Relaxed structures from a DFT study of an adlayer of dmpd on Ru(0001)

They can include metastable forms and reference structures, such as a clean host or a free molecule. Learned potentials proposed many of the starting structures, and made any amorphous part.

A slab (C21H33Ru64), relaxed in rev-vdW-DF2 with the first 32 atoms held:
118
Lattice="10.8425 0 0 -5.4212 9.3898 0 0 0 27.5" pbc="T T F"
Ru 0 1.565 6
Ru 2.711 1.565 6
Ru 5.421 1.565 6
Ru 8.132 1.565 6
Ru -1.355 3.912 6
Ru 1.355 3.912 6
Ru 4.066 3.912 6
Ru 6.777 3.912 6
Ru -2.711 6.26 6
Ru 0 6.26 6
Ru 2.711 6.26 6
Ru 5.421 6.26 6
Ru -4.066 8.607 6
Ru -1.355 8.607 6
Ru 1.355 8.607 6
Ru 4.066 8.607 6
Ru 1.355 0.783 8.138
Ru 4.066 0.783 8.138
Ru 6.777 0.783 8.138
Ru 9.487 0.783 8.138
Ru 0 3.13 8.138
Ru 2.711 3.13 8.138
Ru 5.421 3.13 8.138
Ru 8.132 3.13 8.138
Ru -1.355 5.477 8.138
Ru 1.355 5.477 8.138
Ru 4.066 5.477 8.138
Ru 6.777 5.477 8.138
Ru -2.711 7.825 8.138
Ru 0 7.825 8.138
Ru 2.711 7.825 8.138
Ru 5.421 7.825 8.138
Ru 5.433 1.549 10.25
Ru -0.006 1.561 10.252
Ru 2.706 1.567 10.27
Ru 8.132 1.574 10.259
Ru -1.357 3.929 10.273
Ru 1.369 3.915 10.269
Ru 4.072 3.902 10.269
Ru 6.782 3.9 10.289
Ru -2.704 6.257 10.265
Ru 0.016 6.261 10.286
Ru 2.726 6.267 10.251
Ru 5.444 6.254 10.275
Ru -4.069 8.611 10.288
Ru -1.362 8.59 10.276
Ru 1.353 8.594 10.261
Ru 4.084 8.603 10.259
Ru 4.039 0.788 12.323
Ru 6.814 0.777 12.304
Ru 9.464 0.754 12.302
Ru 0.014 3.148 12.323
Ru 2.72 3.122 12.327
Ru -1.334 5.486 12.309
Ru 4.077 5.456 12.322
Ru 6.779 5.462 12.312
Ru -2.724 7.833 12.313
Ru 2.702 7.859 12.302
Ru 5.417 3.109 12.434
Ru 1.348 0.804 12.458
Ru 8.199 3.16 12.475
Ru 1.38 5.475 12.45
Ru 5.417 7.752 12.48
Ru -0.045 7.867 12.473
C -0.075 0.171 14.194
H 9.747 0.681 14.235
H 4.354 0.859 14.193
H 6.716 1.067 14.233
C 4.202 2.007 14.158
C 6.645 2.205 14.185
C 0.979 2.376 14.154
H -0.091 2.824 14.186
C 2.911 5.005 14.152
H 3.831 5.707 14.189
C 1.524 7.019 14.192
H 2.472 7.648 14.24
C 7.918 4.288 14.347
C -0.915 7.08 14.346
H 6.934 4.792 14.373
H -0.862 5.975 14.374
C 6.514 7.421 14.362
H -3.402 8.02 14.393
C 1.01 1.012 14.628
C 5.372 2.724 14.613
C 7.885 2.869 14.589
C 1.708 5.655 14.618
C 0.329 7.759 14.595
C 5.299 8.156 14.596
H 3.31 2.23 14.735
H 1.63 3.042 14.712
H 3.161 4.107 14.709
H -2.163 4.847 14.892
H 6.615 6.479 14.905
H -1.782 7.46 14.889
H 2.787 0.141 15.617
H 0.057 4.546 15.587
H 5.239 4.709 15.579
H 8.69 1.186 15.721
C 8.657 2.284 15.747
C 4.399 7.781 15.749
H 3.435 8.306 15.721
H 1.384 9.297 15.727
H 5.032 0.041 15.822
C 1.836 0.64 15.848
H -1.155 2.659 15.821
C 5.281 3.638 15.823
C 0.965 5.117 15.829
H 4.203 6.702 15.821
C 0.448 8.723 15.751
H 2.074 1.544 16.432
H 4.379 3.4 16.409
H 1.624 4.452 16.411
H 6.151 3.493 16.48
H 0.66 5.941 16.489
H -4.152 9.352 16.503
H 8.146 2.56 16.69
H 0.46 8.143 16.694
H 4.892 8.081 16.693

A slab (C21H33Ru64), relaxed in rev-vdW-DF2 with the first 32 atoms held:
118
Lattice="10.8425 0 0 -5.4212 9.3898 0 0 0 27.5" pbc="T T F"
Ru 0 1.565 6
Ru 2.711 1.565 6
Ru 5.421 1.565 6
Ru 8.132 1.565 6
Ru -1.355 3.912 6
Ru 1.355 3.912 6
Ru 4.066 3.912 6
Ru 6.777 3.912 6
Ru -2.711 6.26 6
Ru 0 6.26 6
Ru 2.711 6.26 6
Ru 5.421 6.26 6
Ru -4.066 8.607 6
Ru -1.355 8.607 6
Ru 1.355 8.607 6
Ru 4.066 8.607 6
Ru 1.355 0.783 8.138
Ru 4.066 0.783 8.138
Ru 6.777 0.783 8.138
Ru 9.487 0.783 8.138
Ru 0 3.13 8.138
Ru 2.711 3.13 8.138
Ru 5.421 3.13 8.138
Ru 8.132 3.13 8.138
Ru -1.355 5.477 8.138
Ru 1.355 5.477 8.138
Ru 4.066 5.477 8.138
Ru 6.777 5.477 8.138
Ru -2.711 7.825 8.138
Ru 0 7.825 8.138
Ru 2.711 7.825 8.138
Ru 5.421 7.825 8.138
Ru 2.722 6.265 10.246
Ru -0.009 1.552 10.267
Ru 2.707 1.562 10.276
Ru 5.418 1.551 10.256
Ru 8.145 1.573 10.251
Ru -1.355 3.933 10.261
Ru 1.36 3.919 10.262
Ru 4.077 3.903 10.253
Ru 6.783 3.903 10.273
Ru -2.702 6.264 10.267
Ru 0.014 6.27 10.297
Ru 5.442 6.26 10.269
Ru -4.059 8.618 10.279
Ru -1.351 8.605 10.284
Ru 1.353 8.586 10.255
Ru 4.088 8.604 10.272
Ru 9.442 0.737 12.321
Ru 6.804 0.778 12.287
Ru -0.008 3.144 12.32
Ru 2.731 3.161 12.293
Ru 4.086 5.437 12.307
Ru -1.338 5.479 12.302
Ru 6.793 5.459 12.316
Ru -2.733 7.83 12.323
Ru 2.698 7.827 12.3
Ru 4.035 0.832 12.353
Ru 5.417 3.067 12.418
Ru 8.181 3.161 12.438
Ru 1.354 5.466 12.444
Ru 5.41 7.762 12.435
Ru 1.346 0.842 12.497
Ru -0.054 7.861 12.532
C 6.522 2.155 14.147
H -0.233 2.749 14.141
C 2.89 4.817 14.078
C 10.706 0.047 14.198
H 6.702 1.016 14.16
C 0.844 2.297 14.166
H 3.873 5.416 14.205
C 1.633 6.902 14.184
H 2.646 7.44 14.199
H 9.634 0.431 14.281
C 7.745 4.31 14.264
H 6.727 4.776 14.273
C -4.122 7.45 14.254
H -3.285 8.194 14.28
C 4.148 1.449 14.399
C 7.737 2.893 14.537
H -0.944 6.165 14.542
C -0.787 7.255 14.511
C 5.2 2.481 14.601
H 3.077 3.851 14.552
C 1.73 5.527 14.594
C 5.424 8.02 14.557
C 0.867 0.962 14.685
H 1.506 2.963 14.708
C 0.544 7.754 14.653
H 3.196 1.828 14.764
H -2.362 4.9 14.822
H 6.969 6.548 14.813
H 4.338 0.499 14.92
H -1.565 7.805 15.045
H 0.017 4.529 15.556
H 1.902 9.181 15.571
H 8.742 1.309 15.67
C 8.533 2.386 15.716
H 4.621 6.355 15.716
C 4.655 7.454 15.727
H -1.353 2.915 15.833
C 0.965 5.028 15.804
H 3.629 7.836 15.794
C 0.943 8.686 15.776
C 5.087 3.321 15.865
H 5.71 4.225 15.872
H 5.62 0.06 16.029
C 1.539 0.678 16.017
H -3.2 9.207 16.018
H 4.055 3.617 16.095
H 2.098 1.549 16.382
H 1.577 4.314 16.378
H 0.719 5.866 16.473
H 7.949 2.56 16.64
H 5.418 2.693 16.715
H 5.168 7.747 16.662
H 1.094 8.071 16.684
H 0.749 0.464 16.758

A slab (C21H33Ru64), relaxed in rev-vdW-DF2 with the first 32 atoms held:
118
Lattice="10.8425 0 0 -5.4212 9.3898 0 0 0 27.5" pbc="T T F"
Ru 0 1.565 6
Ru 2.711 1.565 6
Ru 5.421 1.565 6
Ru 8.132 1.565 6
Ru -1.355 3.912 6
Ru 1.355 3.912 6
Ru 4.066 3.912 6
Ru 6.777 3.912 6
Ru -2.711 6.26 6
Ru 0 6.26 6
Ru 2.711 6.26 6
Ru 5.421 6.26 6
Ru -4.066 8.607 6
Ru -1.355 8.607 6
Ru 1.355 8.607 6
Ru 4.066 8.607 6
Ru 1.355 0.783 8.138
Ru 4.066 0.783 8.138
Ru 6.777 0.783 8.138
Ru 9.487 0.783 8.138
Ru 0 3.13 8.138
Ru 2.711 3.13 8.138
Ru 5.421 3.13 8.138
Ru 8.132 3.13 8.138
Ru -1.355 5.477 8.138
Ru 1.355 5.477 8.138
Ru 4.066 5.477 8.138
Ru 6.777 5.477 8.138
Ru -2.711 7.825 8.138
Ru 0 7.825 8.138
Ru 2.711 7.825 8.138
Ru 5.421 7.825 8.138
Ru 0.015 1.551 10.248
Ru 2.717 1.572 10.282
Ru 5.435 1.566 10.266
Ru 8.123 1.561 10.257
Ru -1.343 3.914 10.292
Ru 1.348 3.898 10.252
Ru 4.065 3.912 10.266
Ru 6.781 3.901 10.26
Ru -2.687 6.257 10.258
Ru -0.004 6.269 10.275
Ru 2.717 6.263 10.263
Ru 5.429 6.27 10.252
Ru -4.063 8.599 10.267
Ru -1.341 8.606 10.272
Ru 1.363 8.611 10.264
Ru 4.079 8.586 10.261
Ru 9.486 0.739 12.297
Ru 1.371 0.782 12.329
Ru 4.106 0.801 12.329
Ru 5.426 3.14 12.304
Ru 8.137 3.118 12.328
Ru -1.354 5.492 12.338
Ru 1.365 5.494 12.321
Ru 4.079 5.464 12.347
Ru 6.745 5.481 12.306
Ru 2.731 7.808 12.31
Ru 6.829 0.832 12.416
Ru -0.006 3.114 12.427
Ru 2.777 3.169 12.412
Ru -2.717 7.845 12.377
Ru 5.45 7.766 12.373
Ru 0.042 7.854 12.429
C 8.017 1.638 14.105
H 8.472 2.734 14.067
H 4.049 0.353 14.232
H 8.938 0.969 14.181
H 1.617 1.36 14.176
C 0.576 1.833 14.2
C 1.718 4.057 14.17
H 1.478 5.188 14.207
C 6.566 6.816 14.167
C -0.397 9.147 14.214
H 6.751 5.685 14.262
H -1.721 5.908 14.333
C -1.782 7.04 14.252
C 3.968 5.022 14.445
C 0.548 3.233 14.535
C -0.516 7.741 14.534
C 3.082 3.836 14.569
C -3.085 7.582 14.553
H 5.79 0.308 14.764
H -0.125 1.21 14.76
H 5.67 7.018 14.778
H 4.955 4.822 14.88
H 3.537 5.929 14.914
H 6.811 3.595 15.262
H 1.455 7.506 15.397
C 7.519 1.656 15.514
H 4.432 2.399 15.475
H -0.864 4.596 15.517
C 3.434 2.83 15.637
H 0.4 6.095 15.611
C 0.419 7.187 15.58
H -4.216 9.092 15.626
H 2.704 2.017 15.724
C -0.328 3.655 15.694
C -3.268 8.543 15.702
H -2.447 9.259 15.825
H -1.085 2.893 15.92
H 3.181 9.206 15.87
C 6.916 2.781 15.993
C 7.91 0.496 16.391
H 3.47 3.351 16.613
H 0.294 3.788 16.6
H 0.112 7.543 16.583
H -3.316 7.944 16.631
H 1.626 9.288 16.713
H 5.778 5.12 16.976
H 8.391 0.866 17.313
C 6.523 3.125 17.352
H 7.492 5.062 17.411
C 6.509 4.612 17.628
H 6.112 1.179 18.158
C 6.178 2.252 18.324
H 6.248 4.828 18.673
H 5.909 2.611 19.319

A slab (C28H44Ru64), relaxed in rev-vdW-DF2 with the first 32 atoms held:
136
Lattice="10.8425 0 0 -5.4212 9.3898 0 0 0 27.5" pbc="T T F"
Ru 0 1.565 6
Ru 2.711 1.565 6
Ru 5.421 1.565 6
Ru 8.132 1.565 6
Ru -1.355 3.912 6
Ru 1.355 3.912 6
Ru 4.066 3.912 6
Ru 6.777 3.912 6
Ru -2.711 6.26 6
Ru 0 6.26 6
Ru 2.711 6.26 6
Ru 5.421 6.26 6
Ru -4.066 8.607 6
Ru -1.355 8.607 6
Ru 1.355 8.607 6
Ru 4.066 8.607 6
Ru 1.355 0.783 8.138
Ru 4.066 0.783 8.138
Ru 6.777 0.783 8.138
Ru 9.487 0.783 8.138
Ru 0 3.13 8.138
Ru 2.711 3.13 8.138
Ru 5.421 3.13 8.138
Ru 8.132 3.13 8.138
Ru -1.355 5.477 8.138
Ru 1.355 5.477 8.138
Ru 4.066 5.477 8.138
Ru 6.777 5.477 8.138
Ru -2.711 7.825 8.138
Ru 0 7.825 8.138
Ru 2.711 7.825 8.138
Ru 5.421 7.825 8.138
Ru 2.72 1.561 10.228
Ru -2.703 6.277 10.25
Ru -0.001 1.564 10.275
Ru 5.433 1.561 10.258
Ru 8.151 1.57 10.263
Ru -1.355 3.893 10.277
Ru 1.364 3.921 10.29
Ru 4.055 3.9 10.254
Ru 6.79 3.897 10.259
Ru 0.023 6.262 10.251
Ru 2.719 6.266 10.272
Ru 5.421 6.281 10.274
Ru -4.06 8.595 10.27
Ru -1.353 8.597 10.257
Ru 1.374 8.598 10.27
Ru 4.076 8.611 10.294
Ru 1.4 0.763 12.287
Ru 4.074 0.788 12.296
Ru 6.803 0.772 12.317
Ru -0.004 3.112 12.341
Ru -1.383 5.497 12.286
Ru 1.36 5.503 12.335
Ru 4.071 5.468 12.316
Ru 6.794 5.478 12.295
Ru 9.518 0.889 12.376
Ru 2.688 3.137 12.422
Ru 5.452 3.111 12.365
Ru 8.093 3.195 12.387
Ru -2.655 7.776 12.372
Ru -0.002 7.837 12.358
Ru 2.744 7.827 12.44
Ru 5.5 7.823 12.396
H 4.14 1.239 14.143
C 3.15 1.826 14.121
H 6.682 0.279 14.156
H 0.329 2.762 14.168
C 4.536 3.933 14.2
C 7.054 4.219 14.178
H 6.851 5.35 14.238
H -1.484 5.665 14.215
C -1.673 6.802 14.171
C 0.841 6.976 14.199
C 2.241 9.058 14.18
C -0.495 1.964 14.332
H 4.427 5.063 14.279
H 0.894 5.837 14.29
H 0.082 1.027 14.431
C 3.277 3.216 14.517
C 5.858 3.441 14.53
C -0.45 7.53 14.535
H 4.774 6.909 14.601
C 2.083 7.677 14.575
C 5.477 7.745 14.643
H 4.903 8.678 14.642
H 8.424 0.223 14.722
H 2.374 1.26 14.65
H -2.533 6.946 14.847
H 7.912 4.07 14.857
H -0.558 4.34 15.412
H 6.878 1.793 15.49
H 1.987 4.664 15.528
H -1.295 9.296 15.475
C -1.048 2.323 15.663
C 6.031 2.465 15.662
C 2.442 3.681 15.686
C -0.549 8.52 15.665
H 3.192 6.191 15.754
C 2.736 7.183 15.849
H 1.129 0.418 15.875
H 5.132 1.874 15.87
H 1.628 2.976 15.902
C 6.253 7.665 15.886
H 0.405 9.001 15.904
C -0.988 3.613 16.113
H 5.643 5.683 16.225
H 3.507 7.86 16.226
H 9.8 0.249 16.285
C -3.986 8.925 16.446
H -2.892 8.896 16.452
C 9.412 1.216 16.613
H 6.266 3.049 16.571
H 3.075 3.75 16.593
H 1.951 7.099 16.624
H -0.877 7.976 16.57
H 8.323 1.109 16.736
C 6.201 6.526 16.652
H -0.353 6.057 17.031
C -1.203 4.124 17.46
H -4.296 9.066 17.495
H 9.814 1.43 17.617
C -0.316 5.29 17.82
H 0.737 4.969 17.897
C 6.569 6.338 18.048
H 8.083 2.819 18.153
H 5.829 4.317 18.274
H -2.645 7.723 18.274
C -2.071 3.632 18.37
H 4.661 5.569 18.723
C -3.317 7.004 18.735
C 5.73 5.301 18.761
H -0.612 5.751 18.771
H -2.144 4.083 19.361
H 6.025 5.191 19.813
H -3.159 6.8 19.795

A slab (C28H44Ru64), relaxed in rev-vdW-DF2 with the first 32 atoms held:
136
Lattice="10.8425 0 0 -5.4212 9.3898 0 0 0 27.5" pbc="T T F"
Ru 0 1.565 6
Ru 2.711 1.565 6
Ru 5.421 1.565 6
Ru 8.132 1.565 6
Ru -1.355 3.912 6
Ru 1.355 3.912 6
Ru 4.066 3.912 6
Ru 6.777 3.912 6
Ru -2.711 6.26 6
Ru 0 6.26 6
Ru 2.711 6.26 6
Ru 5.421 6.26 6
Ru -4.066 8.607 6
Ru -1.355 8.607 6
Ru 1.355 8.607 6
Ru 4.066 8.607 6
Ru 1.355 0.783 8.138
Ru 4.066 0.783 8.138
Ru 6.777 0.783 8.138
Ru 9.487 0.783 8.138
Ru 0 3.13 8.138
Ru 2.711 3.13 8.138
Ru 5.421 3.13 8.138
Ru 8.132 3.13 8.138
Ru -1.355 5.477 8.138
Ru 1.355 5.477 8.138
Ru 4.066 5.477 8.138
Ru 6.777 5.477 8.138
Ru -2.711 7.825 8.138
Ru 0 7.825 8.138
Ru 2.711 7.825 8.138
Ru 5.421 7.825 8.138
Ru 2.723 1.561 10.242
Ru 8.148 1.571 10.248
Ru -4.039 8.586 10.228
Ru 0.008 1.58 10.281
Ru 5.425 1.561 10.261
Ru -1.346 3.891 10.291
Ru 1.363 3.917 10.293
Ru 4.055 3.903 10.256
Ru 6.792 3.889 10.259
Ru -2.699 6.286 10.261
Ru 0.022 6.268 10.258
Ru 2.721 6.261 10.269
Ru 5.423 6.27 10.268
Ru -1.366 8.589 10.291
Ru 1.366 8.6 10.266
Ru 4.071 8.609 10.283
Ru 1.398 0.731 12.261
Ru 4.077 0.806 12.321
Ru 6.796 0.783 12.309
Ru 9.499 0.854 12.317
Ru -1.363 5.508 12.287
Ru 1.369 5.5 12.332
Ru 4.084 5.476 12.322
Ru 6.796 5.468 12.285
Ru 5.462 7.811 12.318
Ru -0.024 3.108 12.38
Ru 2.7 3.14 12.448
Ru 5.456 3.121 12.365
Ru 8.108 3.191 12.399
Ru 0.002 7.836 12.365
Ru 2.74 7.84 12.414
Ru -2.713 7.772 12.643
H -1.258 5.583 14.143
H 5.588 8.025 14.125
H 1.142 0.169 14.181
H 6.69 0.293 14.176
H 4.244 1.347 14.161
C 3.258 1.934 14.175
C 4.644 4.023 14.202
C 7.171 4.191 14.161
H 6.983 5.334 14.171
C -1.552 6.714 14.228
C 0.968 6.986 14.227
C 2.275 9.133 14.152
H 0.531 2.574 14.264
H 4.592 5.16 14.265
H 1.068 5.852 14.302
C -4.15 8.44 14.25
H -0.44 1.084 14.423
C -0.521 2.185 14.429
C 3.381 3.329 14.53
C 5.944 3.469 14.528
C 2.21 7.732 14.515
C -0.343 7.492 14.558
H 8.457 0.318 14.68
H 2.501 1.395 14.737
H 8.012 4.085 14.87
H -2.295 6.676 15.038
H -1.22 9.27 15.43
H 6.833 1.737 15.479
H -0.279 4.565 15.49
H 3.456 6.24 15.507
H 2.194 4.821 15.609
H 6.137 6.242 15.615
C 3.134 7.28 15.615
H 4.04 7.899 15.649
C 6.069 2.497 15.671
C 2.567 3.798 15.712
C -4.021 8.221 15.739
C -0.5 8.486 15.68
C -0.99 2.618 15.754
H 5.127 1.999 15.928
H 1.698 3.152 15.887
H 0.447 8.952 15.977
H 1.237 0.941 16.18
C -0.772 3.894 16.201
C 6.511 7.016 16.296
H 9.732 0.549 16.385
C 1.679 0.032 16.612
H 6.402 3.063 16.561
H 3.193 3.769 16.626
H 2.626 7.37 16.596
H -0.903 7.95 16.559
C 9.378 1.539 16.702
H 2.75 0.23 16.764
H 8.284 1.483 16.794
H 0.274 6.189 17.129
H 5.396 4.798 17.403
C -0.918 4.431 17.546
H -4.18 9.271 17.609
H 9.762 1.736 17.716
C 6.476 6.643 17.707
C 0.127 5.453 17.934
H 4.391 6.129 17.984
H 1.105 4.968 18.095
C 5.388 5.667 18.081
H 8.166 3.383 18.178
C -1.875 4.077 18.43
H -2.661 7.739 18.391
C -3.499 7.088 18.639
H -0.147 5.988 18.854
H 5.504 5.305 19.111
H -1.906 4.52 19.426
H -3.58 6.764 19.677

A slab (C28H44Ru64), relaxed in rev-vdW-DF2 with the first 32 atoms held:
136
Lattice="10.8425 0 0 -5.4212 9.3898 0 0 0 27.5" pbc="T T F"
Ru 0 1.565 6
Ru 2.711 1.565 6
Ru 5.421 1.565 6
Ru 8.132 1.565 6
Ru -1.355 3.912 6
Ru 1.355 3.912 6
Ru 4.066 3.912 6
Ru 6.777 3.912 6
Ru -2.711 6.26 6
Ru 0 6.26 6
Ru 2.711 6.26 6
Ru 5.421 6.26 6
Ru -4.066 8.607 6
Ru -1.355 8.607 6
Ru 1.355 8.607 6
Ru 4.066 8.607 6
Ru 1.355 0.783 8.138
Ru 4.066 0.783 8.138
Ru 6.777 0.783 8.138
Ru 9.487 0.783 8.138
Ru 0 3.13 8.138
Ru 2.711 3.13 8.138
Ru 5.421 3.13 8.138
Ru 8.132 3.13 8.138
Ru -1.355 5.477 8.138
Ru 1.355 5.477 8.138
Ru 4.066 5.477 8.138
Ru 6.777 5.477 8.138
Ru -2.711 7.825 8.138
Ru 0 7.825 8.138
Ru 2.711 7.825 8.138
Ru 5.421 7.825 8.138
Ru 0.015 1.56 10.242
Ru 4.092 8.584 10.226
Ru 2.713 1.563 10.265
Ru 5.437 1.567 10.264
Ru 8.145 1.581 10.281
Ru -1.347 3.916 10.292
Ru 1.343 3.906 10.252
Ru 4.064 3.912 10.257
Ru 6.797 3.898 10.281
Ru -2.685 6.264 10.258
Ru 0.002 6.263 10.266
Ru 2.719 6.264 10.259
Ru 5.418 6.282 10.265
Ru -4.077 8.588 10.292
Ru -1.342 8.605 10.265
Ru 1.36 8.609 10.281
Ru 9.533 0.727 12.259
Ru 1.369 0.804 12.326
Ru 4.087 0.783 12.312
Ru 6.802 0.841 12.32
Ru 5.409 3.168 12.323
Ru 4.091 5.428 12.335
Ru -1.345 5.494 12.337
Ru 1.378 5.478 12.32
Ru 6.768 5.506 12.286
Ru 2.76 7.798 12.318
Ru -0.01 3.14 12.444
Ru 2.753 3.123 12.373
Ru 8.107 3.102 12.384
Ru -2.708 7.838 12.359
Ru 0.031 7.837 12.413
Ru 5.415 7.759 12.639
H 6.869 5.604 14.149
H 2.859 8.039 14.112
C -0.431 9.141 14.15
H 9.296 0.162 14.171
H 3.987 0.307 14.181
H 1.547 1.381 14.166
C 0.548 1.941 14.177
C 1.88 4.061 14.184
C 4.406 4.337 14.165
H 1.801 5.204 14.23
C 6.584 6.737 14.225
C -1.741 6.998 14.224
C 3.976 8.429 14.236
H 8.719 2.51 14.301
H 5.299 3.61 14.252
H -1.647 5.864 14.304
H 7.705 1.053 14.424
C 7.659 2.157 14.43
C 0.635 3.341 14.527
C 3.186 3.544 14.506
C -0.499 7.741 14.514
C -3.048 7.511 14.552
H 5.753 0.323 14.68
H -0.201 1.388 14.736
H 4.731 5.072 14.924
H 5.838 6.713 15.034
H 4.114 1.828 15.445
H -3.913 9.299 15.42
H 7.828 4.553 15.469
H 0.71 6.242 15.539
H -0.561 4.817 15.618
H 3.316 6.266 15.571
C 0.409 7.29 15.626
C 3.348 2.582 15.657
C 7.143 2.601 15.739
C -0.176 3.797 15.715
H 1.325 7.892 15.66
C 4.089 8.202 15.725
C -3.198 8.511 15.671
H 2.419 2.073 15.945
H -1.035 3.141 15.897
H -2.249 8.973 15.967
H 9.39 0.919 16.184
C 7.337 3.88 16.179
C 3.725 7.007 16.267
H 7.034 0.535 16.388
H 3.704 3.156 16.533
C 9.82 -0.001 16.606
H 0.458 3.772 16.623
H -0.107 7.407 16.601
H -3.603 7.98 16.552
H 5.564 1.454 16.75
C 6.659 1.524 16.686
H 0.053 0.18 16.751
H -2.486 6.185 17.106
H 2.525 4.825 17.357
C 7.17 4.422 17.52
H 3.965 9.238 17.605
H 7.014 1.735 17.707
C 3.686 6.618 17.674
C -2.639 5.453 17.914
H 1.59 6.179 18
H 5.418 3.36 18.144
H -1.66 4.976 18.091
C 2.569 5.677 18.055
H 5.442 7.639 18.344
C 6.21 4.061 18.398
C 4.583 7.019 18.598
H -2.928 5.993 18.827
H 2.7 5.285 19.072
H 6.17 4.507 19.393
H 4.504 6.687 19.635

A slab (C28H44Ru64), relaxed in rev-vdW-DF2 with the first 32 atoms held:
136
Lattice="10.8425 0 0 -5.4212 9.3898 0 0 0 27.5" pbc="T T F"
Ru 0 1.565 6
Ru 2.711 1.565 6
Ru 5.421 1.565 6
Ru 8.132 1.565 6
Ru -1.355 3.912 6
Ru 1.355 3.912 6
Ru 4.066 3.912 6
Ru 6.777 3.912 6
Ru -2.711 6.26 6
Ru 0 6.26 6
Ru 2.711 6.26 6
Ru 5.421 6.26 6
Ru -4.066 8.607 6
Ru -1.355 8.607 6
Ru 1.355 8.607 6
Ru 4.066 8.607 6
Ru 1.355 0.783 8.138
Ru 4.066 0.783 8.138
Ru 6.777 0.783 8.138
Ru 9.487 0.783 8.138
Ru 0 3.13 8.138
Ru 2.711 3.13 8.138
Ru 5.421 3.13 8.138
Ru 8.132 3.13 8.138
Ru -1.355 5.477 8.138
Ru 1.355 5.477 8.138
Ru 4.066 5.477 8.138
Ru 6.777 5.477 8.138
Ru -2.711 7.825 8.138
Ru 0 7.825 8.138
Ru 2.711 7.825 8.138
Ru 5.421 7.825 8.138
Ru 2.723 1.558 10.229
Ru 4.054 3.903 10.25
Ru -2.715 6.272 10.248
Ru 0.023 6.26 10.25
Ru 0.001 1.561 10.276
Ru 5.431 1.561 10.261
Ru 8.155 1.567 10.279
Ru -1.346 3.897 10.272
Ru 1.365 3.92 10.29
Ru 6.778 3.913 10.261
Ru 2.71 6.266 10.27
Ru 5.425 6.278 10.265
Ru -4.062 8.593 10.267
Ru -1.354 8.596 10.256
Ru 1.377 8.602 10.268
Ru 4.076 8.61 10.295
Ru 1.401 0.76 12.285
Ru 4.077 0.785 12.301
Ru 6.806 0.772 12.317
Ru 0.007 3.107 12.34
Ru 8.111 3.173 12.337
Ru 6.785 5.439 12.333
Ru -1.384 5.496 12.283
Ru 1.353 5.5 12.339
Ru 4.075 5.469 12.313
Ru 0 7.84 12.35
Ru 9.541 0.874 12.393
Ru 2.691 3.135 12.42
Ru 5.46 3.109 12.367
Ru -2.661 7.769 12.373
Ru 2.741 7.822 12.439
Ru 5.512 7.798 12.401
H 6.708 0.314 14.15
C 3.152 1.834 14.126
H 4.148 1.264 14.159
H 0.28 2.789 14.176
C 4.49 3.965 14.191
C 6.999 4.364 14.187
H -1.497 5.704 14.215
C -1.689 6.838 14.166
C 0.818 7.003 14.205
C 2.252 9.066 14.173
C -0.455 1.906 14.338
H 4.356 5.097 14.251
H 0.858 5.868 14.306
H 7.927 3.723 14.353
H 0.223 1.046 14.489
C 3.244 3.229 14.515
C 5.82 3.505 14.505
C -0.469 7.573 14.523
H 2.376 1.262 14.647
H 4.679 6.938 14.584
C 2.064 7.695 14.58
H 5.04 8.682 14.622
H 8.445 0.217 14.715
C 5.479 7.677 14.662
H -2.559 6.988 14.826
H 7.185 5.198 14.895
H -0.796 4.287 15.361
H 6.877 1.868 15.453
H 1.922 4.662 15.509
H -1.435 9.239 15.521
C 6.034 2.544 15.646
C -0.566 8.585 15.633
C -1.072 2.239 15.652
C 2.387 3.684 15.674
H 0.33 9.201 15.742
H 1.469 0.163 15.834
H 3.112 6.188 15.782
H 5.143 1.958 15.902
H 1.578 2.969 15.878
C 2.697 7.199 15.861
C 6.183 7.513 15.934
C -1.165 3.535 16.07
H 5.348 5.614 16.238
H 3.492 7.85 16.23
H 9.91 0.175 16.28
H 6.317 3.14 16.533
C -3.936 8.695 16.517
C 9.469 1.118 16.611
H 3.006 3.759 16.589
H 1.906 7.157 16.634
H -0.691 8.039 16.586
H 8.388 0.95 16.748
C 5.953 6.398 16.708
H -2.89 8.466 16.752
H -1.445 6.167 16.959
C -1.512 4.068 17.379
H 0.13 5.483 17.413
H -4.404 9.002 17.469
H 9.872 1.361 17.609
C -0.951 5.446 17.631
C 6.173 6.174 18.13
H 8.083 2.516 18.199
H 5.51 4.112 18.218
C 8.579 3.474 18.335
H 4.234 5.298 18.543
H -3.151 7.621 18.641
C 5.302 5.078 18.707
H -1.119 5.774 18.664
C -3.838 6.846 18.963
H 8.403 3.984 19.283
H 5.468 4.956 19.786
H 7.032 6.587 20.023
